Relaxed structures from a DFT study of one added water molecule (whole or as two hydroxyls) in amorphous In-Ga-Zn oxide (In:Ga:Zn = 1:3:6)

They can include metastable forms and reference structures, such as a clean host or a free molecule. Learned potentials proposed many of the starting structures, and made any amorphous part.

A periodic cell (Ga21H2In7O85Zn42), relaxed in r2SCAN:
157
Lattice="12.3624 0 0 0 12.3624 0 0 0 12.3624" pbc="T T T"
Zn 10.527 8.358 0.113
O 4.297 10.865 0.186
Zn 11.307 3.073 0.267
Ga 6.659 3.773 0.42
In 2.972 8.075 0.552
Ga 5.724 9.794 0.672
O 7.615 2.225 0.846
Zn 10.753 12.181 0.758
O 7.426 5.392 0.939
O 8.738 8.42 0.862
Ga 1.211 0.932 0.981
O 0.202 11.72 1.063
Zn 6.32 0.711 1.168
O 2.431 3.601 1.186
Zn 8.55 10.379 1.246
Zn 3.498 5.187 1.277
O 6.786 11.159 1.274
Zn 9.985 5.514 1.352
O 12.101 5.474 1.449
O 2.906 0.725 1.596
O 10.032 3.604 1.579
O 5.197 4.094 1.631
O 11.761 8.681 1.655
Ga 3.357 11.324 1.703
O 0.103 2.148 1.818
Ga 0.451 7.118 1.836
O 2.208 9.826 1.766
O 4.735 8.654 1.873
Ga 0.405 10.174 2.021
O 9.486 0.397 2.099
Ga 9.006 2.228 2.09
O 2.424 6.674 2.081
Zn 3.924 2.443 2.158
Zn 0.847 4.111 2.225
H 5.447 7.986 2.215
Ga 6.224 5.422 2.558
Zn 8.428 7.878 2.707
O 5.577 1.397 2.905
O 6.553 7.226 2.89
O 9.615 6.357 3.121
O 8.768 9.798 3.253
O 4.285 11.157 3.263
O 7.33 4.313 3.53
Ga 0.023 1.987 3.708
O 0.379 7.144 3.756
Zn 4.062 9.357 3.825
O 12.253 10.366 3.804
O 8.567 2.063 3.919
O 0.257 3.78 4.049
Zn 2.367 6.681 4.015
In 9.155 0.032 4.117
O 1.294 0.706 4.114
Zn 6.663 2.586 4.092
O 3.547 2.942 4.081
O 4.942 5.663 4.119
Ga 5.221 0.067 4.191
Ga 8.572 5.362 4.329
Zn 10.42 9.546 4.293
Zn 11.143 6.419 4.619
Zn 7.376 10.002 4.609
O 11.01 1.293 4.691
Zn 0.693 8.849 4.684
O 7.006 11.957 4.653
O 2.694 8.453 4.83
O 5.713 9.057 4.78
Ga 5.942 7.141 4.88
Ga 2.699 1.525 5.015
Ga 3.974 4.408 5.102
Zn 12.158 11.919 5.131
O 7.671 6.598 5.316
Zn 9.798 2.722 5.368
O 9.909 4.671 5.361
O 2.49 5.419 5.386
O 10.17 11.159 5.389
O 10.427 8.074 5.52
O 4.116 0.525 5.607
O 6.532 2.258 5.983
In 0.849 4.346 6.006
O 1.719 2.476 6.249
Zn 7.038 0.455 6.497
O 11.977 5.959 6.53
Zn 8.616 7.741 6.512
O 7.81 9.484 6.508
O 5.325 7.315 6.622
O 0.696 9.001 6.634
Ga 2.521 8.482 6.736
O 0.405 11.919 6.944
O 4.407 4.177 6.969
In 5.675 9.406 7.054
Zn 9.372 10.555 7.127
Zn 10.223 5.217 7.219
O 9.56 2.542 7.254
O 3.589 9.854 7.258
Ga 5.968 3.222 7.405
In 11.416 7.909 7.502
O 5.88 11.562 7.525
O 8.582 12.293 7.523
Zn 0.957 1.278 7.575
Zn 4.334 6.119 7.671
Zn 4.358 0.37 7.912
O 2.656 7.046 7.85
Zn 10.22 0.889 8.041
O 9.586 6.949 7.977
O 7.315 4.3 8.113
Ga 0.376 10.525 8.091
O 1.141 4.263 8.2
O 10.94 9.91 8.244
O 2.719 1.36 8.443
Zn 2.873 3.281 8.379
Zn 1.151 6.143 8.493
O 5.458 2.045 8.724
Ga 8.798 3.329 8.706
O 11.884 1.839 8.765
Zn 7.291 11.492 8.887
O 10.173 4.53 9.108
O 1.417 9.416 9.142
O 5.549 9.016 9.167
Zn 11.973 3.685 9.34
O 12.057 6.936 9.438
In 3.487 9.813 9.37
Zn 6.947 5.513 9.524
O 5.059 6.019 9.495
O 8.455 10.012 9.455
O 10.218 12.222 9.737
O 0.655 11.737 9.805
O 3.881 11.787 9.799
Zn 9.908 6.4 9.95
Zn 7.288 8.691 10.044
Zn 2.354 0.532 10.148
O 8.158 2.396 10.146
Ga 10.129 10.398 10.114
O 3.111 3.828 10.282
Ga 6.259 2.052 10.389
O 7.957 6.845 10.371
O 6.865 0.109 10.509
Zn 11.87 0.875 10.465
Zn 0.565 8.393 10.549
H 0.684 11.018 10.451
Zn 4.929 7.644 10.629
Ga 4.44 4.886 10.831
O 6.11 3.987 11.011
O 3.303 8.589 11
O 11.293 9.368 11.045
In 8.822 0.647 11.154
O 0.037 3.981 11.271
Zn 5.029 12.136 11.283
O 1.336 1.394 11.548
Zn 1.881 3.308 11.644
Zn 12.234 5.847 11.733
O 10.664 1.411 11.923
O 10.345 6.413 11.924
O 6.293 8.512 11.853
O 5.3 1.581 11.989
O 4.177 6.166 12.136
O 9.441 11.169 12.072
O 1.01 7.39 12.229
Zn 7.66 7.051 12.318

A periodic cell (Ga21H2In7O85Zn42), relaxed in HSE06:
157
Lattice="12.3624 0 0 0 12.3624 0 0 0 12.3624" pbc="T T T"
Zn 10.537 8.353 0.112
O 4.303 10.88 0.189
Zn 11.3 3.053 0.254
Ga 6.645 3.786 0.433
In 2.954 8.086 0.548
Ga 5.711 9.793 0.668
Zn 10.737 12.197 0.771
O 7.594 2.252 0.88
O 7.407 5.401 0.944
O 8.747 8.409 0.861
Ga 1.205 0.926 0.987
O 0.186 11.727 1.087
Zn 6.324 0.716 1.176
O 2.428 3.608 1.193
Zn 8.533 10.362 1.235
Zn 3.487 5.199 1.272
O 6.779 11.153 1.259
Zn 10.004 5.514 1.357
O 12.111 5.484 1.458
O 2.895 0.723 1.604
O 10.03 3.604 1.56
O 5.185 4.116 1.64
O 11.784 8.684 1.645
Ga 3.361 11.329 1.7
O 0.103 2.146 1.822
Ga 0.461 7.124 1.84
O 2.206 9.84 1.752
O 4.726 8.655 1.864
Ga 0.409 10.179 2.025
O 9.477 0.424 2.112
Ga 8.995 2.248 2.096
O 2.422 6.694 2.078
Zn 3.913 2.453 2.175
Zn 0.836 4.104 2.23
H 5.427 7.991 2.206
Ga 6.22 5.428 2.57
Zn 8.413 7.867 2.703
O 5.573 1.401 2.911
O 6.535 7.227 2.89
O 9.617 6.353 3.119
O 8.752 9.778 3.253
O 4.29 11.16 3.256
O 7.325 4.32 3.535
Ga 0.024 1.985 3.711
O 0.381 7.153 3.755
Zn 4.069 9.369 3.835
O 12.254 10.357 3.805
O 8.573 2.081 3.927
Zn 2.361 6.695 4.021
In 9.151 0.06 4.115
O 1.294 0.713 4.119
Zn 6.666 2.587 4.103
O 3.554 2.942 4.1
O 0.256 3.771 4.057
O 4.951 5.666 4.142
Ga 5.218 0.071 4.186
Ga 8.575 5.362 4.323
Zn 10.408 9.558 4.281
Zn 11.145 6.426 4.62
Zn 7.369 10.013 4.614
O 7.008 11.969 4.645
O 11.01 1.3 4.69
Zn 0.697 8.851 4.694
O 2.696 8.46 4.838
O 5.71 9.054 4.792
Ga 5.951 7.143 4.886
Ga 2.698 1.527 5.022
Ga 3.978 4.412 5.112
Zn 12.158 11.924 5.124
O 7.684 6.613 5.292
Zn 9.804 2.73 5.381
O 9.902 4.678 5.362
O 2.484 5.405 5.364
O 10.155 11.175 5.362
O 10.442 8.087 5.519
O 4.111 0.519 5.593
O 6.522 2.256 5.994
In 0.858 4.34 6
O 1.709 2.471 6.246
Zn 7.027 0.447 6.497
O 11.986 5.949 6.523
Zn 8.62 7.744 6.501
O 7.809 9.484 6.51
O 5.374 7.313 6.638
O 0.7 8.993 6.645
Ga 2.522 8.487 6.74
O 0.405 11.908 6.938
O 4.414 4.183 6.972
In 5.681 9.397 7.064
Zn 9.374 10.562 7.103
Zn 10.229 5.226 7.218
O 9.556 2.543 7.267
O 3.602 9.837 7.271
Ga 5.966 3.22 7.414
In 11.411 7.909 7.491
O 5.879 11.549 7.526
O 8.583 12.292 7.516
Zn 0.956 1.268 7.574
Zn 4.353 6.133 7.675
O 2.662 7.039 7.826
Zn 4.365 0.366 7.934
Zn 10.219 0.89 8.042
O 9.592 6.955 7.965
O 7.312 4.287 8.131
Ga 0.381 10.514 8.081
O 1.136 4.259 8.19
O 10.943 9.908 8.227
O 2.717 1.358 8.445
Zn 2.862 3.276 8.394
Zn 1.15 6.14 8.457
O 5.471 2.043 8.734
Ga 8.798 3.327 8.716
O 11.886 1.835 8.769
Zn 7.302 11.485 8.877
O 10.172 4.528 9.103
O 1.429 9.429 9.145
O 5.545 9.009 9.169
Zn 11.973 3.682 9.339
O 12.062 6.95 9.396
In 3.495 9.807 9.373
Zn 6.94 5.507 9.535
O 5.058 6.017 9.505
O 8.454 10.005 9.464
O 10.22 12.206 9.728
O 0.654 11.729 9.798
O 3.877 11.775 9.8
Zn 9.912 6.398 9.943
Zn 7.283 8.687 10.047
Zn 2.345 0.517 10.141
Ga 10.135 10.383 10.085
O 8.17 2.387 10.155
O 3.111 3.825 10.291
Ga 6.276 2.049 10.396
O 7.962 6.841 10.368
H 0.689 11.003 10.429
O 6.882 0.107 10.5
Zn 11.871 0.861 10.46
Zn 0.551 8.386 10.531
Zn 4.922 7.64 10.646
Ga 4.438 4.88 10.83
O 6.104 3.983 11.025
O 3.318 8.616 11.018
O 11.281 9.36 11.029
In 8.833 0.619 11.131
O 0.042 3.976 11.274
Zn 5.041 12.13 11.268
O 1.339 1.379 11.557
Zn 1.882 3.292 11.652
Zn 12.241 5.836 11.757
O 10.656 1.398 11.906
O 10.359 6.41 11.919
O 6.293 8.514 11.856
O 5.319 1.566 11.98
O 4.154 6.162 12.121
O 9.442 11.175 12.084
O 1.014 7.389 12.218
Zn 7.663 7.051 12.313

A periodic cell (Ga21H2In7O85Zn42), relaxed in r2SCAN:
157
Lattice="12.3624 0 0 0 12.3624 0 0 0 12.3624" pbc="T T T"
Zn 10.496 8.407 0.099
O 4.218 10.76 0.136
Zn 11.28 3.085 0.238
Ga 6.635 3.894 0.455
In 2.877 8.23 0.526
O 8.686 8.464 0.828
Ga 5.613 9.644 0.762
Zn 10.723 12.254 0.826
O 7.404 2.271 0.861
Ga 1.222 0.98 0.992
O 7.405 5.492 0.97
Zn 6.192 0.711 1.138
O 6.674 11.127 1.148
O 2.446 3.703 1.225
Zn 3.493 5.328 1.221
Zn 8.479 10.441 1.169
O 9.896 3.605 1.437
Zn 9.909 5.531 1.385
O 12.006 5.542 1.5
O 0.08 11.952 1.516
O 2.908 0.76 1.647
O 5.153 4.216 1.618
O 11.674 8.776 1.704
O 2.094 9.93 1.725
Ga 3.339 11.343 1.662
O 0.139 2.286 1.782
O 4.554 8.542 1.784
Ga 0.39 7.196 1.859
O 9.28 0.438 1.989
Ga 8.859 2.271 2.039
O 2.338 6.698 2.044
Ga 0.338 10.256 2.128
Zn 3.874 2.534 2.204
Zn 0.841 4.223 2.235
Ga 6.179 5.535 2.59
Zn 8.493 7.934 2.681
O 5.511 1.406 2.893
O 6.748 7.212 3.116
O 9.556 6.34 3.206
O 8.793 9.876 3.22
O 4.306 11.117 3.199
Ga 0.011 2.041 3.649
O 7.221 4.352 3.566
Zn 4.161 9.22 3.591
O 0.356 7.173 3.776
O 8.508 2.081 3.879
O 12.284 10.347 3.945
In 9.1 0.032 4.006
Zn 2.37 6.638 3.965
Zn 6.606 2.593 4.081
O 3.547 3.004 4.13
O 0.285 3.812 4.079
O 4.843 5.773 4.078
Ga 5.191 0.031 4.162
O 1.276 0.805 4.202
Zn 10.434 9.543 4.307
Ga 8.406 5.436 4.432
O 10.958 1.314 4.548
Zn 11.099 6.394 4.578
Zn 7.391 9.996 4.565
O 6.991 11.959 4.636
O 2.757 8.434 4.729
Zn 0.806 8.836 4.723
O 5.709 9.138 4.795
Ga 5.899 7.218 4.878
Ga 2.725 1.574 5.061
Ga 3.982 4.488 5.115
Zn 12.099 12.024 5.084
O 10.127 11.21 5.326
Zn 9.724 2.694 5.354
O 9.733 4.631 5.4
O 2.485 5.482 5.465
O 10.371 8.055 5.527
O 4.129 0.53 5.593
O 7.465 6.488 5.63
O 6.624 2.253 5.983
In 0.867 4.327 6.041
O 1.835 2.493 6.401
O 11.897 5.874 6.442
Zn 7.138 0.453 6.476
O 4.867 7.46 6.467
O 7.793 9.459 6.495
Zn 8.61 7.715 6.574
Ga 2.919 8.302 6.598
O 0.834 8.884 6.681
O 4.495 4.191 6.953
In 5.66 9.507 7.028
Zn 9.354 10.553 7.02
O 0.142 12.028 7.007
Zn 10.168 5.147 7.216
O 3.553 9.909 7.233
O 9.8 2.455 7.274
Ga 6.05 3.208 7.403
In 11.461 7.765 7.441
O 5.962 11.585 7.519
O 8.671 12.3 7.563
Zn 1.133 1.178 7.731
Zn 4.377 6.091 7.697
Ga 0.358 10.377 7.739
Zn 4.443 0.36 7.972
Zn 10.505 0.758 7.979
O 9.613 6.898 8.018
O 2.745 7.13 8.008
O 7.439 4.215 8.135
O 10.927 9.795 8.073
O 1.176 4.301 8.243
Zn 2.874 3.259 8.284
O 2.851 1.346 8.585
Zn 1.289 6.145 8.589
O 5.579 2.014 8.719
Ga 8.923 3.208 8.695
O 12.08 1.766 8.929
Zn 7.378 11.484 8.865
O 10.231 4.488 9.125
O 5.473 8.948 9.112
In 3.441 9.914 9.334
O 1.3 10.059 9.262
Zn 12.024 3.643 9.382
O 12.204 7.047 9.39
Zn 7.017 5.43 9.533
O 5.123 5.921 9.454
O 8.457 9.954 9.464
O 10.5 12.06 9.665
O 4.062 11.802 9.822
Ga 10.216 10.239 9.888
Zn 9.858 6.368 9.97
Zn 7.197 8.678 10.021
O 8.27 2.308 10.149
O 3.198 3.589 10.3
Ga 6.362 1.966 10.398
O 7.922 6.84 10.361
H 0.987 10.938 10.406
O 7.019 0.061 10.54
Zn 3.246 1.161 10.548
Zn 0.737 8.453 10.486
Zn 12.186 0.752 10.571
Zn 4.739 7.591 10.572
Ga 4.476 4.766 10.766
O 2.995 8.522 10.822
In 9.052 0.528 10.995
O 6.16 3.909 11.021
O 11.314 9.29 10.972
O 0.572 11.354 11.245
O 0.054 4.059 11.302
Zn 5.311 11.8 11.283
H 12.217 10.682 11.395
O 1.542 1.452 11.58
O 5.082 1.41 11.733
Zn 1.86 3.417 11.712
Zn 12.195 5.916 11.78
O 6.158 8.485 11.78
O 10.802 1.381 11.866
O 4.083 6.117 11.942
O 10.307 6.445 11.915
O 9.548 11.151 12.097
Zn 7.575 7.12 12.291
O 0.925 7.477 12.284

A periodic cell (Ga21H2In7O85Zn42), relaxed in HSE06:
157
Lattice="12.3624 0 0 0 12.3624 0 0 0 12.3624" pbc="T T T"
Zn 10.497 8.414 0.096
O 4.221 10.776 0.133
Zn 11.27 3.074 0.235
Ga 6.622 3.897 0.464
In 2.867 8.245 0.527
Ga 5.603 9.65 0.748
O 8.689 8.455 0.829
Zn 10.715 12.282 0.848
O 7.402 2.288 0.886
Ga 1.223 0.979 1.002
O 7.382 5.494 0.969
Zn 6.199 0.717 1.143
O 6.667 11.125 1.136
O 2.438 3.707 1.23
Zn 3.484 5.331 1.219
Zn 8.465 10.425 1.185
O 9.897 3.611 1.437
Zn 9.93 5.534 1.392
O 12.018 5.551 1.501
O 0.084 11.947 1.498
O 2.907 0.757 1.649
O 5.146 4.222 1.629
O 11.696 8.778 1.688
O 2.096 9.941 1.714
Ga 3.346 11.345 1.659
O 0.135 2.278 1.79
O 4.541 8.56 1.77
Ga 0.4 7.201 1.855
O 9.294 0.473 2.026
O 2.337 6.713 2.038
Ga 8.854 2.295 2.059
Ga 0.344 10.259 2.119
Zn 3.868 2.539 2.217
Zn 0.831 4.215 2.239
Ga 6.181 5.528 2.598
Zn 8.476 7.923 2.678
O 5.515 1.41 2.897
O 6.731 7.207 3.116
O 9.557 6.341 3.207
O 8.783 9.849 3.226
O 4.315 11.121 3.19
O 7.23 4.355 3.568
Zn 4.176 9.228 3.591
Ga 0.012 2.044 3.658
O 0.358 7.183 3.769
O 8.518 2.103 3.9
O 12.291 10.341 3.933
In 9.105 0.069 4.026
Zn 2.362 6.651 3.964
Zn 6.611 2.597 4.093
O 3.554 3.001 4.144
O 0.286 3.808 4.086
O 4.858 5.762 4.098
Ga 5.191 0.035 4.153
O 1.28 0.815 4.194
Zn 10.435 9.552 4.289
Ga 8.414 5.438 4.429
O 10.968 1.328 4.571
Zn 11.106 6.403 4.584
Zn 7.389 10.011 4.574
O 6.997 11.972 4.626
O 2.77 8.433 4.733
Zn 0.821 8.842 4.724
O 5.714 9.132 4.804
Ga 5.907 7.214 4.882
Ga 2.725 1.574 5.063
Ga 3.983 4.487 5.122
Zn 12.117 12.021 5.079
O 10.13 11.221 5.298
Zn 9.741 2.715 5.372
O 9.741 4.65 5.403
O 2.48 5.469 5.443
O 10.386 8.067 5.525
O 4.123 0.522 5.575
O 7.479 6.495 5.618
O 6.603 2.254 5.993
In 0.876 4.326 6.036
O 1.828 2.492 6.395
O 11.912 5.87 6.449
Zn 7.112 0.449 6.474
O 4.883 7.461 6.472
O 7.793 9.46 6.499
Zn 8.62 7.72 6.562
Ga 2.936 8.29 6.596
O 0.842 8.862 6.681
O 4.494 4.193 6.956
In 5.662 9.5 7.031
Zn 9.364 10.56 6.989
O 0.226 11.987 6.977
Zn 10.178 5.159 7.224
O 3.56 9.887 7.246
O 9.772 2.475 7.293
Ga 6.041 3.206 7.412
In 11.463 7.769 7.429
O 5.957 11.573 7.517
O 8.669 12.297 7.537
Zn 1.126 1.172 7.722
Zn 4.392 6.093 7.701
Ga 0.395 10.356 7.731
Zn 4.441 0.351 7.988
Zn 10.456 0.787 8.011
O 9.626 6.911 8.011
O 2.746 7.104 7.984
O 10.946 9.805 8.051
O 7.421 4.21 8.154
O 1.162 4.291 8.234
Zn 2.858 3.252 8.296
O 2.843 1.343 8.588
Zn 1.279 6.139 8.56
O 5.582 2.009 8.725
Ga 8.905 3.222 8.717
Zn 7.392 11.477 8.849
O 12.067 1.751 8.92
O 10.221 4.49 9.131
O 5.479 8.946 9.106
In 3.449 9.898 9.339
O 1.313 10.037 9.265
Zn 12.016 3.634 9.381
O 12.209 7.059 9.361
O 5.116 5.917 9.465
O 8.461 9.947 9.459
Zn 6.999 5.421 9.558
O 10.465 12.057 9.667
Ga 10.221 10.229 9.838
O 4.048 11.787 9.818
Zn 9.855 6.371 9.968
Zn 7.199 8.671 10.017
O 8.271 2.293 10.159
O 3.192 3.59 10.306
Ga 6.368 1.957 10.398
O 7.924 6.834 10.36
H 0.975 10.927 10.393
O 7.028 0.053 10.524
Zn 3.233 1.145 10.544
Zn 0.713 8.452 10.482
Zn 12.17 0.752 10.574
Zn 4.745 7.584 10.591
Ga 4.471 4.758 10.769
O 3.025 8.531 10.839
In 9.042 0.505 11.012
O 6.151 3.902 11.032
O 11.292 9.303 10.956
O 0.544 11.349 11.211
O 0.05 4.054 11.303
Zn 5.312 11.8 11.263
H 12.189 10.683 11.359
O 1.538 1.442 11.59
O 5.102 1.397 11.731
Zn 1.855 3.405 11.717
Zn 12.195 5.91 11.793
O 6.163 8.489 11.779
O 10.787 1.379 11.857
O 4.08 6.101 11.941
O 10.316 6.45 11.914
O 9.536 11.173 12.144
Zn 7.576 7.119 12.291
O 0.934 7.478 12.271
